Relaxed structures: R-3m RbSmSe2(10-14) on R-3c Al2O3(0001)

2 cells of RbSmSe2(10-14) on 4 of Al2O3(0001), with [1-210] along [10-10]; the film is strained by +1.8% and −4.1% in the plane and +0.5% along its normal. The learned potential PET-MAD placed the film on the substrate, for up to three pairs of terminations. DFT then relaxed up to 6 Å on each side of the interface, with the rest of the substrate held and the rest of the film rigid, and the same atoms of each slab alone.

The interface (64 Al, 96 O, 12 Rb, 24 Se and 12 Sm atoms), relaxed in r2SCAN+rVV10:
208
Lattice="0 8.2256 0 -9.4981 0 0 0 0 48" pbc="T T F"
Al -4.748 2.742 7.06
Al 0.001 2.742 7.06
Al -7.123 6.855 7.06
Al -2.374 6.855 7.06
O -6.249 0.062 7.253
O -1.5 0.062 7.253
O -8.694 1.268 7.253
O -3.945 1.268 7.253
O -6.427 2.781 7.252
O -1.678 2.781 7.252
O -8.623 4.175 7.253
O -3.874 4.175 7.253
O -6.32 5.381 7.253
O -1.571 5.381 7.253
O -8.802 6.894 7.252
O -4.053 6.894 7.252
Al -7.123 1.37 8.135
Al -2.374 1.37 8.135
Al -4.749 5.483 8.135
Al 0 5.483 8.135
Al -4.749 0 8.399
Al 0 0 8.399
Al -7.123 4.112 8.399
Al -2.374 4.112 8.399
O -7.861 0.089 9.4
O -3.112 0.089 9.4
O -5.646 1.371 9.4
O -0.896 1.371 9.4
O -7.864 2.649 9.399
O -3.115 2.649 9.399
O -5.486 4.202 9.4
O -0.737 4.202 9.4
O -8.02 5.484 9.4
O -3.271 5.484 9.4
O -5.489 6.762 9.399
O -0.74 6.762 9.399
Al -4.749 2.741 10.274
Al 0 2.741 10.274
Al -7.123 6.854 10.274
Al -2.375 6.854 10.274
Al -7.124 1.371 10.731
Al -2.375 1.371 10.731
Al -4.749 5.484 10.731
Al 0 5.484 10.731
O -8.771 1.482 11.577
O -4.022 1.482 11.577
O -6.203 2.742 11.577
O -1.454 2.742 11.577
O -8.771 4.001 11.577
O -4.022 4.001 11.577
O -6.396 5.595 11.577
O -1.647 5.595 11.577
O -8.578 6.855 11.577
O -3.829 6.855 11.577
O -6.396 8.114 11.577
O -1.647 8.114 11.577
Al -4.749 0 12.415
Al 0 0 12.415
Al -7.124 4.113 12.415
Al -2.375 4.113 12.415
Al -4.749 2.742 12.897
Al 0 2.742 12.897
Al -7.124 6.855 12.897
Al -2.375 6.855 12.897
O -8.044 0 13.735
O -3.295 0 13.735
O -5.476 1.26 13.735
O -0.727 1.26 13.735
O -7.851 2.853 13.735
O -3.102 2.853 13.735
O -5.669 4.113 13.735
O -0.92 4.113 13.735
O -7.851 5.372 13.735
O -3.102 5.372 13.735
O -5.476 6.966 13.735
O -0.727 6.966 13.735
Al -7.124 1.371 14.573
Al -2.375 1.371 14.573
Al -4.749 5.484 14.573
Al 0 5.484 14.573
Al -4.749 0 15.056
Al 0 0 15.056
Al -7.124 4.113 15.056
Al -2.375 4.113 15.056
O -6.396 0.111 15.894
O -1.647 0.111 15.894
O -8.578 1.371 15.894
O -3.829 1.371 15.894
O -6.396 2.631 15.894
O -1.647 2.631 15.894
O -8.771 4.224 15.894
O -4.022 4.224 15.894
O -6.203 5.484 15.894
O -1.454 5.484 15.894
O -8.771 6.743 15.894
O -4.022 6.743 15.894
Al -4.749 2.742 16.732
Al 0 2.742 16.732
Al -7.124 6.855 16.732
Al -2.375 6.855 16.732
Al -7.124 1.371 17.215
Al -2.375 1.371 17.215
Al -4.749 5.484 17.215
Al 0 5.484 17.215
O -5.476 1.482 18.053
O -0.727 1.482 18.053
O -8.044 2.742 18.053
O -3.295 2.742 18.053
O -5.476 4.001 18.053
O -0.727 4.001 18.053
O -7.851 5.595 18.053
O -3.102 5.595 18.053
O -5.669 6.855 18.053
O -0.92 6.855 18.053
O -7.851 8.114 18.053
O -3.102 8.114 18.053
Al -0.006 0.018 18.897
Al -7.142 4.092 18.903
Al -2.376 4.117 18.902
Al -4.723 8.224 18.93
Al -7.113 6.857 19.241
Al -4.754 2.745 19.401
Al -0.019 2.74 19.381
Al -2.365 6.847 19.385
O -1.466 0.035 20.192
O -8.77 1.281 20.222
O -6.413 2.846 20.234
O -1.681 2.816 20.227
O -8.591 4.107 20.193
O -1.659 5.351 20.195
O -8.655 6.936 20.232
O -4.015 1.249 20.264
O -3.862 4.118 20.282
O -6.409 5.472 20.279
O -3.98 6.952 20.277
O -6.267 8.179 20.276
Al -2.366 1.371 21.215
Al -0.024 5.429 21.192
Al -7.149 1.404 21.274
Al -4.728 5.482 21.313
Al -0.013 0.05 21.488
Al -7.168 4.076 21.521
Al -2.392 4.075 21.517
Al -4.719 8.224 21.578
Al -7.14 6.843 21.794
O -0.716 6.801 22.13
O -7.924 0.077 22.326
O -0.813 4.188 22.319
O -8.012 5.438 22.319
O -5.49 6.81 22.338
O -5.617 1.337 22.387
O -0.908 1.319 22.42
O -7.894 2.7 22.443
O -5.584 4.208 22.368
O -3.135 0.054 22.528
O -3.116 2.651 22.477
O -3.202 5.38 22.545
Al -2.235 6.793 22.845
Al -4.818 2.779 22.907
Al -0.072 2.771 22.953
Sm -2.682 0.978 24.756
Rb -7.382 0.719 24.902
Rb -7.368 5.067 24.943
Se -0.968 6.977 25.032
Se -4.846 2.844 25.347
Se -0.579 2.904 25.291
Sm -2.849 4.945 25.349
Se -4.678 7.073 25.448
Se -2.727 0.913 28.057
Se -2.735 4.93 28.173
Rb -0.026 7.043 28.271
Sm -4.738 7.068 28.315
Rb -9.482 2.899 28.439
Sm -4.791 2.871 28.412
Se -6.825 0.849 28.506
Se -6.798 4.976 28.504
Se -4.787 2.868 31.29
Se -4.787 6.98 31.29
Sm -6.79 0.877 31.473
Rb -2.043 0.872 31.476
Sm -6.79 4.99 31.473
Rb -2.043 4.985 31.476
Se -8.794 2.992 31.66
Se -8.794 7.105 31.66
Se -6.793 0.811 34.454
Se -6.793 4.924 34.454
Sm -8.796 2.933 34.637
Rb -4.049 2.928 34.64
Sm -8.796 7.046 34.637
Rb -4.049 7.041 34.64
Se -1.303 0.936 34.824
Se -1.303 5.049 34.824
Se -8.763 2.961 37.551
Se -8.763 7.073 37.551
Sm -1.232 0.909 37.745
Sm -1.232 5.022 37.745
Rb -6.056 0.906 37.766
Se -3.271 2.964 37.828
Rb -6.056 5.019 37.766
Se -3.271 7.077 37.828
Se -1.324 0.905 40.632
Sm -3.358 2.96 40.588
Se -1.324 5.018 40.632
Sm -3.358 7.072 40.588
Se -5.211 0.904 41.058
Rb -8.041 2.964 41.067
Se -5.211 5.016 41.058
Rb -8.041 7.077 41.067

The strained slab of R-3m RbSmSe2(10-14) alone (12 Rb, 24 Se and 12 Sm atoms), relaxed in r2SCAN+rVV10:
48
Lattice="0 8.2256 0 -9.4981 0 0 0 0 30.24" pbc="T T F"
Rb -7.422 0.789 7.046
Rb -7.422 4.903 7.044
Se -0.69 2.846 7.055
Se -0.69 6.959 7.054
Se -4.679 2.845 7.45
Se -4.679 6.958 7.45
Sm -2.601 0.79 7.507
Sm -2.601 4.902 7.507
Se -2.692 0.789 10.315
Se -2.692 4.902 10.315
Rb -9.454 2.847 10.39
Sm -4.783 2.846 10.388
Rb -9.454 6.96 10.39
Sm -4.783 6.959 10.388
Se -6.797 0.792 10.566
Se -6.797 4.904 10.566
Se -4.737 2.812 13.359
Se -4.737 6.925 13.359
Sm -6.74 0.822 13.542
Rb -1.993 0.817 13.545
Sm -6.74 4.934 13.542
Rb -1.993 4.929 13.545
Se -8.744 2.937 13.729
Se -8.744 7.05 13.729
Se -6.743 0.756 16.523
Se -6.743 4.869 16.523
Sm -8.746 2.878 16.706
Rb -3.999 2.873 16.709
Sm -8.746 6.991 16.706
Rb -3.999 6.986 16.709
Se -1.253 0.881 16.893
Se -1.253 4.993 16.893
Se -8.713 2.905 19.62
Se -8.713 7.018 19.62
Rb -6.005 0.851 19.835
Sm -1.182 0.854 19.814
Rb -6.005 4.964 19.835
Sm -1.182 4.967 19.814
Se -3.221 2.909 19.897
Se -3.221 7.021 19.897
Se -1.274 0.85 22.701
Sm -3.308 2.904 22.657
Se -1.274 4.963 22.701
Sm -3.308 7.017 22.657
Se -5.161 0.848 23.127
Rb -7.992 2.909 23.136
Se -5.161 4.961 23.127
Rb -7.992 7.022 23.136
